Relaxed crystal structures

(NH4)2TcCl6 (Fm-3m), relaxed in r2SCAN+rVV10:
{"group": "Fm-3m", "cell": {"a": 9.766}, "sites": [["N", "8c", 0.25, 0.25, 0.25], ["H", "32f", 0.3106, 0.3106, 0.3106], ["Tc", "4a", 0, 0, 0], ["Cl", "24e", 0.2417, 0, 0]]}

Cs2TcNCl5 (I4mm), relaxed in r2SCAN+rVV10:
{"group": "I4mm", "cell": {"a": 7.013, "c": 10.395}, "sites": [["Cs", "4b", 0, 0.5, 0.25], ["Tc", "2a", 0, 0, 0.0247], ["N", "2a", 0, 0, 0.1805], ["Cl", "2a", 0, 0, 0.7666], ["Cl", "8c", 0.2381, 0.2381, -0.0008]]}

K3TcNCl4 (P4/mmm), relaxed in r2SCAN+rVV10:
{"group": "P4/mmm", "cell": {"a": 7.178, "c": 3.763}, "sites": [["Tc", "1a", 0, 0, 0], ["N", "1b", 0, 0, 0.5], ["Cl", "4j", 0.2493, 0.2493, 0], ["K", "2e", 0, 0.5, 0.5], ["K", "1d", 0.5, 0.5, 0.5]]}

TcN2Cl4 (I4/m), relaxed in r2SCAN+rVV10:
{"group": "I4/m", "cell": {"a": 7.624, "c": 5.188}, "sites": [["Tc", "2a", 0, 0, 0], ["N", "4e", 0, 0, 0.3938], ["Cl", "8h", 0.2891, 0.0879, 0]]}

TcN4Cl2 (I4/mmm), relaxed in r2SCAN+rVV10:
{"group": "I4/mmm", "cell": {"a": 5.097, "c": 8.881}, "sites": [["Tc", "2a", 0, 0, 0], ["N", "8i", 0.3907, 0, 0], ["Cl", "4e", 0, 0, 0.2657]]}

TcN4Cl2 (C2/m), relaxed in r2SCAN+rVV10:
{"group": "C2/m", "cell": {"a": 17.692, "b": 5.081, "c": 7.176, "beta": 101.72}, "sites": [["Tc", "4i", 0.1055, 0, 0.3026], ["N", "4i", 0.0237, 0, 0.0656], ["N", "4i", 0.0232, 0, 0.4568], ["N", "8j", 0.1076, 0.3901, 0.3036], ["Cl", "4i", 0.1964, 0, 0.1116], ["Cl", "4i", 0.1941, 0, 0.5889]]}

MoTcN10Cl4 (Cm), relaxed in r2SCAN+rVV10:
{"group": "Cm", "cell": {"a": 11.285, "b": 5.095, "c": 10.401, "beta": 107.94}, "sites": [["Mo", "2a", 0, 0, 0], ["Tc", "2a", 0.357, 0, 0.4627], ["Cl", "2a", 0.1713, 0, 0.9235], ["Cl", "2a", 0.8802, 0, 0.153], ["Cl", "2a", 0.8408, 0, 0.8019], ["Cl", "2a", 0.5132, 0, 0.6763], ["N", "2a", 0.1481, 0, 0.19], ["N", "2a", 0.2262, 0, 0.2876], ["N", "2a", 0.4932, 0, 0.3791], ["N", "2a", 0.5727, 0, 0.3381], ["N", "2a", 0.2246, 0, 0.5572], ["N", "2a", 0.1497, 0, 0.6048], ["N", "4b", -0.0007, 0.3889, 0.0001], ["N", "4b", 0.3589, 0.3903, 0.4664]]}

MoTcN10Cl5 (Pm), relaxed in r2SCAN:
{"group": "Pm", "cell": {"a": 8.476, "b": 5.174, "c": 7.899, "beta": 87.14}, "sites": [["Mo", "1a", 0, 0, 0], ["Tc", "1b", 0.4908, 0.5, 0.5068], ["Cl", "1a", 0.251, 0, 0.1081], ["Cl", "1a", 0.7452, 0, 0.9015], ["Cl", "1a", 0.8858, 0, 0.2801], ["Cl", "1a", 0.1057, 0, 0.7238], ["Cl", "1b", 0.3979, 0.5, 0.7952], ["N", "1b", 0.7117, 0.5, 0.5871], ["N", "1b", 0.8314, 0.5, 0.6358], ["N", "1b", 0.2667, 0.5, 0.4366], ["N", "1b", 0.1435, 0.5, 0.3974], ["N", "1b", 0.5757, 0.5, 0.264], ["N", "1b", 0.6288, 0.5, 0.1331], ["N", "2c", 0.0006, 0.3929, 0], ["N", "2c", 0.4905, 0.1085, 0.5074]]}

CsTcCl5 (C2/m), relaxed in r2SCAN+rVV10:
{"group": "C2/m", "cell": {"a": 11.391, "b": 4.863, "c": 7.332, "beta": 110.92}, "sites": [["Tc", "2a", 0, 0, 0], ["Cl", "2b", 0, 0.5, 0], ["Cs", "2d", 0, 0.5, 0.5], ["Cl", "4i", 0.149, 0, 0.8509], ["Cl", "4i", 0.1587, 0, 0.3098]]}

K4Tc2NCl9 (P4/mmm), relaxed in r2SCAN:
{"group": "P4/mmm", "cell": {"a": 7.064, "c": 8.673}, "sites": [["N", "1a", 0, 0, 0], ["Tc", "2g", 0, 0, 0.2035], ["Cl", "1b", 0, 0, 0.5], ["Cl", "8r", 0.2405, 0.2405, 0.2291], ["K", "2f", 0, 0.5, 0], ["K", "2e", 0, 0.5, 0.5]]}

Tc2NCl5 (Cmcm), relaxed in r2SCAN:
{"group": "Cmcm", "cell": {"a": 3.418, "b": 12.742, "c": 16.219}, "sites": [["N", "4a", 0, 0, 0], ["Tc", "8f", 0, 0.0411, 0.1035], ["Cl", "4c", 0, 0.1108, 0.25], ["Cl", "8f", 0, 0.6712, 0.0797], ["Cl", "8f", 0, 0.418, 0.1431]]}

Cs4Tc2TeCl10 (I4/mmm), relaxed in r2SCAN+rVV10:
{"group": "I4/mmm", "cell": {"a": 7.31, "c": 20.535}, "sites": [["Te", "2a", 0, 0, 0], ["Tc", "4e", 0, 0, 0.1262], ["Cl", "4e", 0, 0, 0.2418], ["Cl", "16m", 0.2319, 0.2319, 0.1281], ["Cs", "4c", 0, 0.5, 0], ["Cs", "4d", 0, 0.5, 0.25]]}

K4Tc2NCl9 (P4/mmm), relaxed in r2SCAN+rVV10:
{"group": "P4/mmm", "cell": {"a": 6.953, "c": 8.624}, "sites": [["N", "1a", 0, 0, 0], ["Tc", "2g", 0, 0, 0.2046], ["Cl", "1b", 0, 0, 0.5], ["Cl", "8r", 0.2439, 0.2439, 0.2304], ["K", "2f", 0, 0.5, 0], ["K", "2e", 0, 0.5, 0.5]]}
